Relaxed structures from a DFT study of XeF2 adsorbed on Si(100)-(2×1), with one Cl on each dimer atom

They can include metastable forms and reference structures, such as a clean host or a free molecule. Learned potentials proposed many of the starting structures, and made any amorphous part.

A slab (Cl8F2H16Si56Xe), relaxed in r2SCAN+rVV10 with the first 32 atoms held:
83
Lattice="10.8715 0 0 0 10.8715 0 0 0 32" pbc="T T F"
H 0.805 0.805 5.004
H 6.24 0.804 5
H 1.913 1.913 5.004
H 7.35 1.914 5
H 3.523 3.523 5.004
H 8.958 3.522 5
H 4.63 4.63 5.004
H 10.068 4.632 5
H 0.804 6.24 5
H 6.241 6.241 5.004
H 7.348 7.348 5.004
H 1.914 7.35 5
H 3.522 8.958 5
H 8.959 8.959 5.004
H 4.632 10.068 5
H 10.066 10.066 5.004
Si 0 0 5.927
Si 5.436 0 5.927
Si 2.718 2.718 5.927
Si 8.154 2.718 5.927
Si 0 5.436 5.927
Si 5.436 5.436 5.927
Si 2.718 8.154 5.927
Si 8.154 8.154 5.927
Si 4.077 1.359 7.286
Si 9.513 1.359 7.286
Si 1.359 4.077 7.286
Si 6.795 4.077 7.286
Si 4.077 6.795 7.286
Si 9.513 6.795 7.286
Si 1.359 9.513 7.286
Si 6.795 9.513 7.286
Si 8.132 0.022 8.643
Si 5.458 2.696 8.642
Si 10.85 2.74 8.643
Si 8.175 5.415 8.643
Si 2.696 5.458 8.642
Si 0.022 8.132 8.643
Si 5.415 8.175 8.643
Si 2.74 10.85 8.643
Si 1.359 1.359 9.922
Si 4.078 4.078 9.921
Si 6.796 6.796 9.924
Si 9.513 9.513 9.923
Si 6.795 1.359 10.078
Si 9.513 4.077 10.078
Si 1.359 6.795 10.077
Si 4.077 9.513 10.078
Si 0 0 11.245
Si 2.719 2.719 11.241
Si 5.436 5.436 11.245
Si 8.155 8.155 11.247
Si 5.437 0 11.474
Si 8.153 2.719 11.475
Si -0.001 5.437 11.474
Si 2.718 8.154 11.475
Si 9.577 1.293 12.726
Si 4.011 1.426 12.721
Si 1.425 4.011 12.721
Si 6.73 4.144 12.726
Si 4.144 6.73 12.726
Si 9.447 6.861 12.728
Si 6.861 9.447 12.728
Si 1.292 9.577 12.726
Si 2.215 0.504 13.934
Si 0.504 2.215 13.935
Si 4.932 3.222 13.937
Si 3.221 4.933 13.936
Si 7.651 5.939 13.942
Si 5.94 7.651 13.942
Si 10.368 8.658 13.943
Si 8.657 10.369 13.943
Cl 2.728 0.012 15.868
Cl 8.159 -0.001 15.875
Cl 0.014 2.727 15.87
Cl 5.425 2.711 15.871
Cl 2.708 5.43 15.869
Cl 8.15 5.439 15.875
Cl 5.44 8.148 15.875
Cl 10.868 8.161 15.876
F 4.132 1.318 18.594
Xe 2.714 2.724 18.578
F 1.297 4.13 18.582

A slab (Cl8F2H16Si56Xe), relaxed in r2SCAN+rVV10 with the first 32 atoms held:
83
Lattice="10.8715 0 0 0 10.8715 0 0 0 32" pbc="T T F"
H 0.805 0.805 5.004
H 6.24 0.804 5
H 1.913 1.913 5.004
H 7.35 1.914 5
H 3.523 3.523 5.004
H 8.958 3.522 5
H 4.63 4.63 5.004
H 10.068 4.632 5
H 0.804 6.24 5
H 6.241 6.241 5.004
H 7.348 7.348 5.004
H 1.914 7.35 5
H 3.522 8.958 5
H 8.959 8.959 5.004
H 4.632 10.068 5
H 10.066 10.066 5.004
Si 0 0 5.927
Si 5.436 0 5.927
Si 2.718 2.718 5.927
Si 8.154 2.718 5.927
Si 0 5.436 5.927
Si 5.436 5.436 5.927
Si 2.718 8.154 5.927
Si 8.154 8.154 5.927
Si 4.077 1.359 7.286
Si 9.513 1.359 7.286
Si 1.359 4.077 7.286
Si 6.795 4.077 7.286
Si 4.077 6.795 7.286
Si 9.513 6.795 7.286
Si 1.359 9.513 7.286
Si 6.795 9.513 7.286
Si 8.146 0.007 8.624
Si 5.408 2.719 8.615
Si 10.865 2.736 8.642
Si 8.199 5.405 8.643
Si 2.691 5.455 8.649
Si 5.416 8.179 8.637
Si 0.024 8.134 8.683
Si 2.735 10.859 8.651
Si 6.827 6.81 9.893
Si 6.718 1.317 9.952
Si 1.393 1.401 9.951
Si 4.061 4.088 9.953
Si 9.542 9.572 9.975
Si 9.538 4.054 10.085
Si 1.35 6.741 10.122
Si 4.061 9.502 10.071
Si 5.451 5.479 11.209
Si 8.198 8.142 11.234
Si 0.027 0.118 11.325
Si 2.75 2.712 11.334
Si 8.025 2.687 11.283
Si 5.459 10.843 11.439
Si 2.701 8.154 11.472
Si 0.05 5.327 11.581
Si 9.271 1.263 12.637
Si 6.75 4.145 12.624
Si 4.113 1.403 12.738
Si 4.185 6.775 12.701
Si 9.494 6.838 12.711
Si 6.848 9.385 12.698
Si 1.286 9.592 12.73
Si 1.532 3.944 12.943
Si 5.044 3.241 13.933
Si 3.363 5.005 13.948
Si 7.699 5.897 13.875
Si 5.996 7.594 13.935
Si 10.368 8.648 13.939
Si 8.6 10.289 13.929
Si 2.465 0.284 14.006
Cl 9.535 2.775 14.076
Si 1.508 2.305 14.772
F 2.812 2.759 15.602
Cl 3.267 10.269 15.685
Cl 5.794 2.743 15.781
Cl 8.232 5.431 15.809
Cl 2.854 5.729 15.816
Cl 5.708 7.991 15.93
Cl 10.86 8.209 15.885
Cl 8.171 10.842 15.855
F 0.496 2.163 15.987
Xe 3.236 1.897 18.973
